Relaxed surfaces of LaAg2Mg3 (P6/mmm)

Miller indices refer to the conventional cell with roughly a = 5.8 Å, c = 4.5 Å. A slab's termination, or an adsorbate's site, needn't be the most stable one. Unless it was free, the lattice is the bulk crystal's, which may come from another functional.

A (11-21) slab (20 Ag, 10 La and 30 Mg atoms), relaxed in r2SCAN+rVV10:
60
Lattice="7.4519 0 0 -1.0143 14.8693 0 0 0 28.0059" pbc="T T F"
Mg -0.194 14.095 7.985
Mg 1.447 2.153 8.895
Mg 4.386 13.363 8.856
Mg 5.144 6.096 9.043
Mg 0.534 9.288 8.988
Ag 0.132 4.769 9.211
Ag 2.194 7.06 9.231
Ag 6.618 11.784 9.187
Ag 2.045 14.827 9.226
La 5.293 2.222 9.281
La 4.368 9.585 9.269
Mg 1.876 12.061 10.056
Mg 2.722 4.523 10.194
Ag 2.875 2.009 11.497
Mg 0.334 3.255 11.517
Mg 3.698 6.962 11.547
Ag 4.518 11.864 11.492
Mg 3.289 14.346 11.543
La -0.56 14.458 11.51
Ag 5.165 4.511 11.555
La -0.039 6.992 11.618
Ag 2.245 9.517 11.568
Mg -0.301 10.643 11.557
Mg 5.427 1.93 12.785
Mg 4.843 9.356 12.826
Mg 3.105 0.605 13.973
Ag 0.556 1.854 13.977
La 2.822 4.325 14.003
Mg 6.548 4.325 14.003
Ag 5.088 6.796 14.028
Mg 2.539 8.044 14.033
Ag -0.015 9.313 14.024
La 2.315 11.759 14.003
Mg 6.041 11.759 14.003
Ag 4.645 14.205 13.982
Mg 0.217 6.719 15.221
Mg -0.213 14.163 15.179
La 5.683 1.657 16.388
Mg 4.931 12.876 16.449
Ag 2.385 14.002 16.438
Mg 1.946 1.687 16.459
Ag 0.479 4.138 16.451
Mg 5.31 5.394 16.489
Ag 2.769 6.64 16.509
La 5.19 9.061 16.496
Mg 1.34 9.173 16.463
Ag 0.112 11.655 16.514
Mg 2.922 4.127 17.812
Mg 2.754 11.458 17.95
La 0.351 6.428 18.725
La 0.261 13.934 18.737
Ag 3.45 1.59 18.775
Ag 5.512 3.881 18.795
Ag 2.585 8.692 18.78
Ag 5.464 11.735 18.819
Mg 0.501 2.553 18.963
Mg 4.095 14.23 19.018
Mg 4.197 6.497 19.111
Mg 0.243 10.155 19.15
Mg 4.824 9.424 20.021

A (10-10) slab (6 Ag, 3 La and 9 Mg atoms), relaxed in r2SCAN+rVV10 with the first 6 atoms held:
18
Lattice="4.5858 0 0 0 5.8738 0 0 0 29.2049" pbc="T T F"
Mg 2.293 0 12.907
La 0 2.937 12.907
Ag 0 0 14.602
Mg 2.293 1.468 15.45
Mg 2.293 4.405 15.45
Ag 0 2.937 16.298
Mg 2.293 2.937 7.738
La 0 0 8.098
Ag 0 2.937 9.517
Mg 2.293 1.469 10.356
Mg 2.293 4.405 10.356
Ag 0 0 11.281
La 0 0 17.948
Mg 2.293 2.937 18.019
Ag 0 2.937 19.772
Mg 2.293 1.456 20.565
Mg 2.293 4.418 20.565
Ag 0 0 20.96

A (10-11) slab (20 Ag, 10 La and 30 Mg atoms), relaxed in r2SCAN+rVV10:
60
Lattice="5.8738 0 0 0 13.6976 0 0 0 32.6703" pbc="T T F"
Mg 2.937 1.732 7.796
Ag 2.937 4.31 8.634
Ag 0 10.877 8.766
Mg 1.458 6.579 9.43
Mg 4.416 6.579 9.43
Mg 1.467 13.265 9.395
Mg 4.407 13.265 9.395
La 0 3.078 9.631
La 2.937 9.906 9.8
Ag 2.937 1.754 10.643
Ag 0 8.648 10.61
Mg 2.937 4.666 11.277
Mg 0 11.52 11.365
Ag 0 0.596 11.679
Ag 2.937 7.422 11.789
Mg 1.46 2.714 12.916
Mg 4.413 2.714 12.916
La 0 6.106 12.871
La 2.937 12.949 12.866
Mg 1.458 9.544 12.973
Mg 4.416 9.544 12.973
Ag 2.937 4.866 14.076
Ag 0 11.667 14.15
Mg 0 0.771 14.547
Mg 2.937 7.638 14.612
Ag 0 3.596 15.218
Ag 2.937 10.428 15.263
La 2.937 2.373 16.282
Mg 1.468 5.787 16.335
Mg 4.405 5.787 16.335
Mg 1.468 12.636 16.335
Mg 4.405 12.636 16.335
La 0 9.202 16.388
Ag 0 1.147 17.407
Ag 2.937 7.979 17.452
Mg 0 3.937 18.058
Mg 2.937 10.803 18.123
Ag 2.937 13.606 18.52
Ag 0 6.709 18.595
Mg 1.479 2.031 19.697
Mg 4.395 2.031 19.697
La 2.937 5.469 19.799
Mg 1.476 8.861 19.754
Mg 4.397 8.861 19.754
La 0 12.324 19.804
Ag 0 4.153 20.881
Ag 2.937 10.979 20.991
Mg 2.937 0.055 21.305
Mg 0 6.909 21.393
Ag 0 9.821 22.027
Ag 2.937 2.927 22.06
La 0 1.669 22.87
La 2.937 8.497 23.04
Mg 1.479 4.996 23.24
Mg 4.395 4.996 23.24
Mg 1.47 12.008 23.276
Mg 4.404 12.008 23.276
Ag 2.937 0.698 23.904
Ag 0 7.265 24.036
Mg 0 9.843 24.875

A (11-20) slab (10 Ag, 5 La and 15 Mg atoms), relaxed in r2SCAN+rVV10 with the first 12 atoms held:
30
Lattice="4.5858 0 0 0 10.1737 0 0 0 28.856" pbc="T T F"
La 0 0 12.225
Ag 0 3.391 12.225
Mg 2.293 5.087 12.225
Ag 0 6.782 12.225
Mg 2.293 2.543 13.694
Mg 2.293 7.63 13.694
Mg 2.293 0 15.162
Ag 0 1.696 15.162
La 0 5.087 15.162
Ag 0 8.478 15.162
Mg 2.293 2.543 16.631
Mg 2.293 7.63 16.631
Mg 2.293 3.065 7.855
Mg 2.293 7.109 7.855
Mg 2.293 0 9.094
Ag 0 1.748 9.21
Ag 0 8.426 9.21
La 0 5.087 9.509
Mg 2.293 2.468 10.756
Mg 2.293 7.705 10.756
La 0 0 18.031
Ag 0 3.353 18.048
Mg 2.293 5.087 18.043
Ag 0 6.821 18.048
Mg 2.293 2.634 19.692
Mg 2.293 7.539 19.692
La 0 5.087 20.714
Ag 0 1.569 20.753
Ag 0 8.605 20.753
Mg 2.293 0 21.126

A (21-31) slab (24 Ag, 12 La and 36 Mg atoms), relaxed in r2SCAN+rVV10:
72
Lattice="10.8913 0 0 -4.5558 14.1905 0 0 0 26.2787" pbc="T T F"
Mg 6.592 11.09 8.033
Ag 4.823 13.536 8.329
Ag 7.063 6.756 8.395
Mg 6.688 0.256 8.595
Mg 4.411 7.545 8.597
Mg -0.949 6.979 8.675
Mg -3.219 14.133 8.69
La 5.479 3.764 8.94
La 3.136 10.844 8.953
Ag 3.917 0.923 9.357
Mg 1.893 2.811 9.417
Ag 1.579 8.021 9.406
Mg -0.5 9.862 9.392
Ag -2.358 11.83 10.004
Ag -0.017 4.779 10.102
Mg 2.659 5.562 10.286
Mg 8.206 5.329 10.385
Mg 0.339 12.636 10.35
La 9.302 1.869 10.548
La 6.996 8.942 10.62
Mg 5.924 12.578 10.562
Ag 5.387 6.052 11.079
Ag 3.119 13.159 11.116
Mg 5.821 1.089 11.346
Mg 3.505 8.166 11.378
Ag 3.881 3.218 11.603
Ag 1.561 10.282 11.638
Mg -1.094 10.81 12.236
La 2.281 0.235 12.293
Mg 1.219 3.702 12.268
Mg 6.623 3.743 12.28
La 0.004 7.31 12.32
Mg 4.326 10.838 12.28
Ag 9.348 4.376 12.827
Ag 7.07 11.488 12.85
Mg 7.398 6.412 13.088
Mg 5.078 13.547 13.191
Ag 5.405 8.47 13.429
Ag 7.683 1.393 13.452
Mg -0.484 2.025 13.999
Mg 4.92 2.066 14.011
La 3.859 5.534 13.986
Mg -2.742 9.12 13.999
Mg 2.678 9.149 14.042
La 1.58 12.649 13.958
Ag 0.023 9.677 14.641
Ag 2.259 2.55 14.676
Mg 0.319 4.679 14.933
Mg -1.921 11.793 14.901
Ag -1.535 6.8 15.163
Ag -3.804 13.907 15.199
La 7.729 3.9 15.731
Mg 6.551 7.381 15.716
La 5.48 11.017 15.659
Mg 8.825 0.44 15.894
Mg 1.245 7.323 15.928
Mg 3.48 0.206 15.992
Ag 6.157 0.989 16.177
Ag 3.942 8.129 16.274
Mg 4.247 2.957 16.861
Ag 2.222 4.845 16.922
Mg 2.084 10.097 16.886
Ag 0.005 11.937 16.872
La 0.66 2.005 17.339
La -1.552 9.115 17.326
Mg 4.803 5.826 17.589
Mg 2.533 12.979 17.604
Mg -0.549 5.513 17.684
Mg -2.827 12.413 17.682
Ag 7.652 6.423 17.95
Ag 5.412 13.203 17.884
Mg 5.883 8.869 18.246

A (20-21) slab (20 Ag, 10 La and 30 Mg atoms), relaxed in r2SCAN+rVV10:
60
Lattice="5.8738 0 0 0 20.9758 0 0 0 26.7611" pbc="T T F"
La 0 20.913 8.153
Mg 2.937 2.021 8.784
Ag 2.937 4.804 8.824
Mg 0 12.483 8.802
Mg 1.446 7.222 8.914
Mg 4.428 7.222 8.914
Ag 0 15.273 8.866
Mg 1.477 17.755 8.865
Mg 4.396 17.755 8.865
Ag 2.937 20.147 9.249
Ag 0 9.556 9.521
La 0 3.927 10.112
La 2.937 14.567 10.179
Ag 2.937 8.842 10.757
Ag 0 19.337 10.833
Mg 1.483 0.778 11.144
Mg 4.391 0.778 11.144
Mg 1.467 11.253 11.13
Mg 4.407 11.253 11.13
Mg 2.937 6.061 11.206
Mg 0 16.591 11.214
Ag 2.937 3.184 11.519
Ag 0 13.66 11.523
La 0 7.981 12.297
La 2.937 18.484 12.277
Ag 0 2.371 12.99
Ag 2.937 12.836 12.965
Mg 1.468 4.782 13.381
Mg 4.405 4.782 13.381
Mg 2.937 10.009 13.368
Mg 1.468 15.27 13.381
Mg 4.405 15.27 13.381
Mg 0 20.53 13.393
Ag 2.937 7.192 13.772
Ag 0 17.703 13.796
La 2.937 1.583 14.464
La 0 12.056 14.484
Ag 0 6.38 15.243
Ag 2.937 16.88 15.238
Mg 2.937 13.949 15.548
Mg 0 3.502 15.555
Mg 1.454 8.785 15.618
Mg 4.42 8.785 15.618
Mg 1.47 19.287 15.631
Mg 4.404 19.287 15.631
Ag 2.937 11.203 15.928
Ag 0 0.721 16.004
La 2.937 5.637 16.649
La 0 15.972 16.582
Ag 2.937 0.008 17.24
Ag 0 10.393 17.512
Mg 1.491 2.342 17.847
Mg 4.382 2.342 17.847
Ag 0 4.76 17.937
Mg 1.459 12.785 17.897
Mg 4.414 12.785 17.897
Ag 2.937 15.267 17.895
Mg 0 7.543 17.977
Mg 2.937 18.056 17.959
La 2.937 9.627 18.608

A (31-40) slab (16 Ag, 8 La and 24 Mg atoms), relaxed in r2SCAN+rVV10 with the first 19 atoms held:
48
Lattice="4.5858 0 0 0 21.1782 0 0 0 27.6321" pbc="T T F"
Ag 0 10.589 11.817
Mg 2.293 4.48 12.053
Mg 2.293 15.069 12.053
Ag 0 19.549 12.288
La 0 7.331 12.758
Mg 2.293 17.92 12.758
Ag 0 16.291 13.228
Mg 2.293 10.182 13.463
Mg 2.293 20.771 13.463
Ag 0 4.073 13.698
Mg 2.293 2.444 14.169
La 0 13.033 14.169
Ag 0 0.815 14.639
Mg 2.293 5.295 14.874
Mg 2.293 15.884 14.874
Ag 0 9.775 15.109
Mg 2.293 8.145 15.58
La 0 18.735 15.58
Ag 0 6.516 16.05
Mg 2.293 18.537 7.997
Mg 2.293 0.593 8.327
Ag 0 2.156 8.429
Ag 0 20.217 8.912
Mg 2.293 14.808 9.091
Mg 2.293 3.505 9.21
Ag 0 8.013 9.833
Mg 2.293 6.476 9.878
La 0 17.166 10.142
Ag 0 4.832 10.332
Mg 2.293 9.367 10.594
Mg 2.293 19.971 10.626
Ag 0 13.929 10.787
Mg 2.293 12.291 11.283
La 0 1.586 11.387
Mg 2.293 10.984 16.305
Mg 2.293 0.527 16.397
Ag 0 15.51 16.418
La 0 3.27 16.79
Mg 2.293 13.845 16.948
Ag 0 12.198 17.43
Ag 0 21.01 17.737
Mg 2.293 6.102 17.775
Mg 2.293 16.681 17.813
La 0 9.019 18.154
Mg 2.293 19.588 18.534
Ag 0 17.975 18.631
Mg 2.293 11.838 19.195
La 0 14.662 19.431

A (11-21) slab (10 Ag, 5 La and 15 Mg atoms), relaxed in r2SCAN+rVV10 with the first 12 atoms held:
30
Lattice="7.4519 0 0 0.5072 7.4346 0 0 0 26.7693" pbc="T T F"
La 0.507 0.474 11.53
Mg 4.233 0.474 11.53
Ag 5.644 2.952 11.53
Mg 0.761 4.191 11.53
Ag 3.329 5.43 11.53
Mg 5.898 5.509 12.766
Ag 5.644 0.632 14.003
La 3.329 3.11 14.003
Mg 7.055 3.11 14.003
Ag 1.014 5.588 14.003
Mg 3.583 6.827 14.003
Mg 0.761 0.711 15.24
Mg 0.687 0.642 7.887
Mg 5.403 1.51 8.891
Mg 1.874 5.288 8.891
Ag 2.955 0.114 9.193
Ag 0.315 2.941 9.193
La 5.636 5.264 9.258
Mg 3.023 2.823 10.153
Ag 3.354 0.821 16.449
Ag 1.047 3.29 16.449
Mg 5.899 2.022 16.48
Mg 2.418 5.747 16.48
La 6.198 5.789 16.482
Mg 3.56 3.326 17.819
La 1.074 1.003 18.702
Ag 6.166 3.428 18.819
Ag 3.839 5.918 18.819
Mg 4.898 0.771 19.027
Mg 1.102 4.834 19.027

A (20-21) slab (10 Ag, 5 La and 15 Mg atoms), relaxed in r2SCAN+rVV10 with the first 11 atoms held:
30
Lattice="5.8738 0 0 2.9369 10.4879 0 0 0 26.0197" pbc="T T F"
La 2.937 1.543 11.527
Ag 5.874 6.376 12.268
Mg 5.874 3.548 12.639
Mg 4.405 8.792 12.639
Mg 7.342 8.792 12.639
Ag 5.874 0.721 13.01
La 2.937 5.553 13.751
Ag 5.874 10.386 14.493
Mg 1.468 2.315 14.863
Mg 4.405 2.315 14.863
Mg 5.874 7.559 14.863
Mg 2.937 6.047 8.054
Ag 2.937 8.837 8.098
Mg 1.492 0.787 8.176
Mg 4.382 0.787 8.176
Ag 2.937 3.13 8.763
La 5.874 8.084 9.435
Ag 5.874 2.413 10.006
Mg 1.469 4.812 10.397
Mg 4.405 4.812 10.397
Mg 2.937 10.118 10.469
Ag 2.937 7.208 10.776
Ag 5.874 4.775 15.177
La 2.937 9.643 15.907
Ag 2.937 3.939 16.759
Mg 2.937 1.1 17.224
Mg 4.393 6.339 17.171
Mg 7.354 6.339 17.171
Ag 5.874 8.807 17.23
La 5.874 3.178 17.846

A (21-31) slab (12 Ag, 6 La and 18 Mg atoms), relaxed in r2SCAN+rVV10 with the first 14 atoms held:
36
Lattice="7.4519 0 0 3.3292 10.37 0 0 0 25.9832" pbc="T T F"
Ag 3.329 7.043 11.071
Mg 8.213 5.84 11.366
Ag 5.644 4.636 11.662
Mg 4.233 2.23 12.253
La 7.959 2.23 12.253
Mg 5.898 7.415 12.253
Ag 6.151 10.193 12.844
Mg 3.583 8.99 13.139
Ag 8.466 7.786 13.435
Mg 5.391 0.194 14.026
La 3.329 5.379 14.026
Mg 7.055 5.379 14.026
Ag 5.644 2.973 14.617
Mg 3.076 1.769 14.912
Mg 6.331 9.676 7.988
Ag 3.455 8.747 8.32
Mg 9.123 6.559 8.581
Mg 0.467 1.247 8.65
La 5.571 6.321 8.934
Mg 5.377 2.613 9.421
Ag 7.804 3.992 9.354
Ag 2.931 1.413 9.946
Mg 3.003 4.241 10.342
Mg 4.791 9.499 10.523
La 8.554 9.424 10.575
Ag 0.507 0.621 15.169
La 6.129 8.575 15.711
Mg 9.742 8.536 15.848
Mg 8.257 3.386 15.899
Ag 8.429 6.156 16.254
Mg 5.912 4.986 16.822
Ag 3.466 3.687 16.892
La 5.732 1.296 17.311
Mg 3.409 6.46 17.602
Mg 2.074 1.259 17.682
Ag 3.916 9.296 17.845

A (31-40) slab (16 Ag, 8 La and 24 Mg atoms), relaxed in r2SCAN+rVV10 with the first 16 atoms held:
48
Lattice="4.5858 0 0 0 21.1782 0 0 0 26.9267" pbc="T T F"
Ag 0 20.364 11.817
Mg 2.293 3.665 12.053
Mg 2.293 14.255 12.053
Ag 0 8.145 12.288
Mg 2.293 6.516 12.758
La 0 17.105 12.758
Ag 0 4.887 13.228
Mg 2.293 9.367 13.463
Mg 2.293 19.956 13.463
Ag 0 13.847 13.698
La 0 1.629 14.169
Mg 2.293 12.218 14.169
Ag 0 10.589 14.639
Mg 2.293 4.48 14.874
Mg 2.293 15.069 14.874
Ag 0 19.549 15.109
Mg 2.293 18.61 7.81
Mg 2.293 10.379 8.405
Ag 0 11.971 8.453
La 0 0.035 8.768
Mg 2.293 2.905 9.145
Ag 0 9.019 9.212
Mg 2.293 13.33 9.199
Ag 0 17.936 9.456
Mg 2.293 16.295 9.939
La 0 5.707 10.123
Ag 0 14.629 10.333
Mg 2.293 8.398 10.567
Mg 2.293 19.15 10.667
Ag 0 2.492 10.869
Mg 2.293 0.836 11.328
La 0 11.379 11.415
La 0 7.378 15.554
Mg 2.293 17.873 15.594
Ag 0 16.249 16.062
Mg 2.293 10.207 16.294
Mg 2.293 20.701 16.431
Ag 0 4.063 16.59
La 0 13.06 16.79
Mg 2.293 2.403 17.069
Ag 0 0.827 17.22
Mg 2.293 5.399 17.711
Mg 2.293 15.698 17.853
Ag 0 9.944 17.985
La 0 18.671 18.073
Ag 0 6.766 18.493
Mg 2.293 8.338 18.535
Mg 2.293 11.579 18.933

A (30-31) slab (14 Ag, 7 La and 21 Mg atoms), relaxed in r2SCAN+rVV10 with the first 13 atoms held:
42
Lattice="5.8738 0 0 2.9369 14.6678 0 0 0 26.7727" pbc="T T F"
Mg 2.937 10.753 11.796
Ag 5.874 3.125 12.591
Mg 1.468 5.57 12.591
Mg 4.405 5.57 12.591
Ag 2.937 8.014 12.591
La 5.874 12.904 12.591
Mg 5.874 0.386 13.386
La 2.937 2.537 14.182
Ag 5.874 7.426 14.182
Mg 4.405 9.871 14.182
Mg 7.342 9.871 14.182
Ag 2.937 12.316 14.182
Mg 5.874 4.688 14.977
La 5.874 0.046 8.213
Mg 2.937 2.177 8.567
Mg 4.411 11.606 9.31
Mg 7.337 11.606 9.31
Ag 5.874 14.021 9.407
La 5.874 4.083 9.612
Ag 2.937 9.14 9.656
Mg 2.937 6.378 10.035
Mg 1.484 1.245 11.032
Mg 4.39 1.245 11.032
Ag 2.937 3.712 11.017
La 5.874 8.558 11.092
Ag 2.937 13.444 11.061
La 2.937 6.882 15.739
Ag 5.874 1.962 15.788
Ag 5.874 11.733 15.776
Mg 4.402 14.165 15.78
Mg 7.345 14.165 15.78
Mg 5.874 8.882 16.517
Ag 2.937 1.379 17.131
La 2.937 11.096 17.222
Mg 1.491 3.763 17.408
Mg 4.382 3.763 17.408
Ag 5.874 6.192 17.479
Mg 5.874 13.34 18.288
Ag 2.937 5.857 18.584
Ag 5.874 10.58 18.629
Mg 4.387 8.197 18.974
Mg 7.361 8.197 18.974

A (31-40) slab (32 Ag, 16 La and 48 Mg atoms), relaxed in r2SCAN+rVV10:
96
Lattice="9.1717 0 0 0 21.1782 0 0 0 26.9267" pbc="T T F"
Mg 2.293 8.912 7.849
Mg 2.293 18.51 8.149
Ag 4.596 2.124 8.33
Ag 9.162 2.124 8.33
Mg 6.879 0.487 8.418
Mg 2.293 0.565 8.411
La 0.071 11.514 8.884
La 4.514 11.514 8.884
Mg 6.879 3.528 9.041
Mg 2.293 3.562 9.007
Ag 0.053 20.22 9.125
Ag 4.533 20.22 9.125
Mg 2.293 14.511 9.233
Mg 6.879 14.309 9.278
Ag 0.044 8.207 9.534
Ag 4.542 8.207 9.534
Mg 6.879 6.611 9.653
Mg 2.293 6.542 9.811
Ag 4.595 4.887 10.17
Ag 9.162 4.887 10.17
La 0.002 17.065 10.323
La 4.584 17.065 10.323
Mg 6.879 9.453 10.431
Mg 6.879 19.719 10.577
Mg 2.293 9.419 10.735
Mg 2.293 19.891 10.761
Ag 0.002 13.894 11.002
Ag 4.584 13.894 11.002
La 0.007 1.56 11.277
La 4.578 1.56 11.277
Mg 6.879 12.24 11.402
Mg 2.293 12.295 11.398
Mg 2.293 4.463 11.836
Mg 6.879 4.544 11.817
Ag -0.001 10.616 11.929
Ag 4.587 10.616 11.929
Mg 2.293 15.058 12.246
Mg 6.879 15.067 12.217
Ag -0.001 19.549 12.409
Ag 4.587 19.549 12.409
La 0.005 7.342 12.671
La 4.581 7.342 12.671
Mg 6.879 17.91 12.935
Mg 2.293 17.895 12.956
Mg 6.879 10.086 13.384
Mg 6.879 20.792 13.365
Ag 0 4.091 13.462
Ag 4.586 4.091 13.462
Mg 2.293 10.277 13.543
Ag 0 16.273 13.465
Ag 4.586 16.273 13.465
Mg 2.293 20.749 13.561
Mg 2.293 2.454 13.992
Mg 6.879 2.469 13.971
La 4.59 13.021 14.256
La 9.167 13.021 14.256
Ag 0.001 0.814 14.518
Ag 4.585 0.814 14.518
Mg 2.293 5.296 14.709
Mg 6.879 5.305 14.681
Ag 0.001 9.748 14.998
Ag 4.585 9.748 14.998
Mg 2.293 15.82 15.11
Mg 6.879 15.901 15.091
Mg 2.293 8.123 15.525
Mg 6.879 8.069 15.529
La 4.593 18.804 15.65
La 9.164 18.804 15.65
Ag 4.588 6.47 15.925
Ag 9.17 6.47 15.925
Mg 6.879 0.473 16.166
Mg 6.879 10.945 16.191
Mg 2.293 0.645 16.35
Mg 2.293 10.911 16.496
La 4.587 3.299 16.604
La 9.17 3.299 16.604
Ag 0.009 15.476 16.757
Ag 4.576 15.476 16.757
Mg 6.879 13.821 17.116
Mg 2.293 13.752 17.274
Ag 4.63 12.156 17.393
Ag 9.127 12.156 17.393
Mg 2.293 6.055 17.649
Mg 6.879 5.853 17.693
Ag 4.639 0.144 17.802
Ag 9.119 0.144 17.802
Mg 2.293 16.836 17.885
Mg 6.879 16.802 17.92
La 4.657 8.85 18.043
La 9.1 8.85 18.043
Mg 6.879 19.798 18.515
Mg 2.293 19.876 18.508
Ag 0.01 18.24 18.597
Ag 4.576 18.24 18.597
Mg 6.879 1.854 18.778
Mg 6.879 11.451 19.078

A (21-31) slab (12 Ag, 6 La and 18 Mg atoms), relaxed in r2SCAN+rVV10 with the first 16 atoms held:
36
Lattice="7.4519 0 0 3.3292 10.37 0 0 0 25.6876" pbc="T T F"
Ag 5.644 4.636 10.775
Mg 4.233 2.23 11.366
La 7.959 2.23 11.366
Mg 5.898 7.415 11.366
Ag 6.151 10.193 11.957
Mg 3.583 8.99 12.253
Ag 8.466 7.786 12.548
Mg 5.391 0.194 13.139
La 3.329 5.379 13.139
Mg 7.055 5.379 13.139
Ag 5.644 2.973 13.73
Mg 3.076 1.769 14.026
Ag 0.507 0.566 14.321
Mg 8.213 3.344 14.912
La 6.151 8.529 14.912
Mg 9.877 8.529 14.912
Mg 0.679 1.449 7.819
Mg 9.313 6.421 7.809
La 5.655 6.27 8.109
Ag 7.787 4.043 8.535
Mg 5.422 2.58 8.56
Ag 2.987 1.305 9.177
Mg 3.036 4.155 9.433
Mg 4.747 9.397 9.443
La 8.486 9.383 9.74
Ag 3.373 6.975 10.179
Mg 8.257 5.855 10.528
Ag 8.43 6.163 15.463
Ag 3.428 3.629 16.006
Mg 5.92 4.998 16.017
La 5.702 1.31 16.457
Mg 2.103 1.092 16.797
Mg 3.39 6.332 16.784
Ag 3.742 9.22 17.172
Mg 8.423 8.326 17.513
Ag 5.837 7.376 17.654

A (10-13) slab (28 Ag, 14 La and 42 Mg atoms), relaxed in r2SCAN+rVV10:
84
Lattice="11.7475 0 0 2.9369 15.9347 0 0 0 25.8876" pbc="T T F"
Mg 2.91 1.155 7.95
Ag 5.877 7.223 8.357
Ag 11.738 7.214 8.371
Mg 4.411 14.436 8.483
Mg 7.33 14.455 8.521
Mg 10.285 14.567 8.584
Mg 13.216 14.571 8.564
La 8.808 5.926 8.915
La 2.93 5.965 8.868
Mg 8.829 11.85 9.141
Mg 2.913 11.864 9.172
Ag 5.828 4.5 9.275
Ag 11.78 4.493 9.284
Ag 8.816 2.861 9.773
Ag 2.944 3.053 9.758
Mg 4.386 9.195 9.781
Mg 7.366 9.175 9.784
Mg 10.259 9.176 9.774
Mg 13.229 9.197 9.777
La 5.841 1.464 10.263
La 11.778 1.452 10.298
Ag 11.754 15.924 10.449
Ag 5.852 15.739 10.546
Ag 2.99 14.131 10.88
Ag 8.767 14.1 10.885
Mg 5.871 6.841 11.029
Mg 11.749 6.85 11.053
La 5.87 12.445 11.354
La 11.752 12.509 11.353
Mg 1.473 4.422 11.73
Mg 4.397 4.425 11.736
Mg 7.344 4.398 11.682
Mg 10.279 4.398 11.688
Ag 2.926 10.76 11.725
Ag 8.825 10.767 11.686
Ag 5.861 9.326 12.199
Ag 11.755 9.364 12.185
Mg 2.929 2.007 12.409
Mg 8.816 2.008 12.448
La 8.811 7.494 12.925
Mg 7.342 15.478 12.944
Mg 10.286 15.471 12.881
Mg 13.216 15.478 12.944
La 2.936 7.528 12.963
Mg 4.398 15.486 13.006
Mg 2.932 13.015 13.439
Mg 8.819 13.015 13.478
Ag 5.887 5.696 13.688
Ag 11.74 5.659 13.703
Ag 2.922 4.255 14.201
Ag 8.821 4.263 14.163
Mg 4.404 10.625 14.206
Mg 7.35 10.597 14.151
Mg 10.275 10.601 14.158
Mg 13.216 10.624 14.2
La 11.743 2.514 14.535
La 5.877 2.577 14.533
Mg 11.746 8.172 14.835
Mg 5.877 8.182 14.858
Ag 2.981 0.923 15.003
Ag 8.758 0.891 15.007
Ag 8.832 15.218 15.342
Ag 2.931 15.033 15.439
La 5.907 13.559 15.624
La 11.717 13.57 15.59
Mg 1.488 5.846 16.113
Mg 4.382 5.848 16.104
Mg 7.362 5.827 16.107
Mg 10.266 5.825 16.111
Ag 8.803 11.97 16.13
Ag 2.931 12.161 16.115
Ag 5.92 10.522 16.613
Ag 11.715 10.529 16.604
Mg 2.918 3.172 16.746
Mg 8.834 3.158 16.716
La 2.939 9.096 16.973
La 8.817 9.057 17.019
Mg 1.462 0.455 17.303
Mg 10.279 0.451 17.324
Mg 4.418 0.568 17.367
Mg 7.337 0.586 17.404
Ag 5.871 7.799 17.531
Ag 11.757 7.808 17.516
Mg 8.838 13.867 17.937

A (30-31) slab (28 Ag, 14 La and 42 Mg atoms), relaxed in r2SCAN+rVV10:
84
Lattice="11.7475 0 0 2.9369 14.6678 0 0 0 26.7727" pbc="T T F"
Mg 2.937 2.208 7.858
Mg 10.3 11.498 8.577
Mg 13.198 11.491 8.577
Mg 4.429 11.601 8.619
Mg 7.318 11.602 8.615
La 5.893 4.305 8.932
La 11.731 4.298 8.933
Ag 2.961 9.169 8.907
Ag 8.785 9.179 8.898
Ag 5.876 14.005 8.896
Ag 11.751 13.817 9.018
Mg 2.94 6.419 9.269
Mg 8.811 6.434 9.262
Mg 7.363 1.303 10.049
Mg 10.26 1.302 10.051
Ag 2.88 13.494 10.12
Ag 8.868 13.501 10.109
Mg 1.449 1.256 10.24
Mg 4.425 1.258 10.242
Ag 2.94 3.718 10.223
Ag 8.81 3.694 10.162
La 5.869 8.514 10.302
La 11.754 8.499 10.293
Mg 8.81 10.824 11.048
Mg 2.94 10.816 11.053
Mg 1.472 5.557 11.806
Mg 4.404 5.561 11.806
Mg 7.356 5.568 11.768
Mg 10.266 5.563 11.766
Ag 2.938 8.005 11.786
Ag 8.813 8.017 11.772
La 5.874 12.878 11.835
Ag 5.903 3.089 11.859
Ag 11.719 3.088 11.859
La 11.749 12.857 11.874
Mg 5.946 0.348 12.56
Mg 11.674 0.35 12.56
Ag 11.741 7.431 13.347
La 2.937 2.537 13.386
La 8.811 2.537 13.386
Ag 5.878 7.432 13.355
Mg 4.405 9.871 13.386
Mg 7.338 9.881 13.378
Mg 10.279 9.871 13.386
Mg 13.221 9.861 13.395
Ag 2.932 12.31 13.418
Ag 8.818 12.311 13.426
Mg 5.947 4.724 14.213
Mg 11.675 4.726 14.213
Ag 5.902 1.986 14.914
Ag 11.718 1.985 14.914
La 2.937 6.864 14.938
La 8.809 6.885 14.899
Ag 5.872 11.737 14.987
Ag 11.746 11.725 15
Mg 4.407 14.181 14.967
Mg 7.339 14.185 14.967
Mg 10.292 14.179 15.007
Mg 13.203 14.174 15.005
Mg 5.871 8.926 15.72
Mg 11.748 8.918 15.725
Ag 2.933 1.357 16.549
Mg 1.449 3.816 16.531
Mg 4.425 3.818 16.533
La 2.941 11.228 16.471
La 8.804 11.243 16.479
Ag 8.811 1.38 16.611
Mg 7.361 3.772 16.722
Mg 10.258 3.771 16.723
Ag 5.93 6.248 16.653
Ag 11.691 6.241 16.664
Mg 5.87 13.323 17.504
Mg 11.747 13.308 17.51
La 5.891 0.776 17.84
La 11.728 0.769 17.841
Ag 8.807 5.925 17.755
Ag 2.935 5.737 17.877
Ag 5.85 10.573 17.865
Ag 11.773 10.563 17.874
Mg 4.382 8.141 18.153
Mg 13.24 8.14 18.157
Mg 10.258 8.245 18.196
Mg 7.361 8.251 18.196
Mg 2.936 2.867 18.915
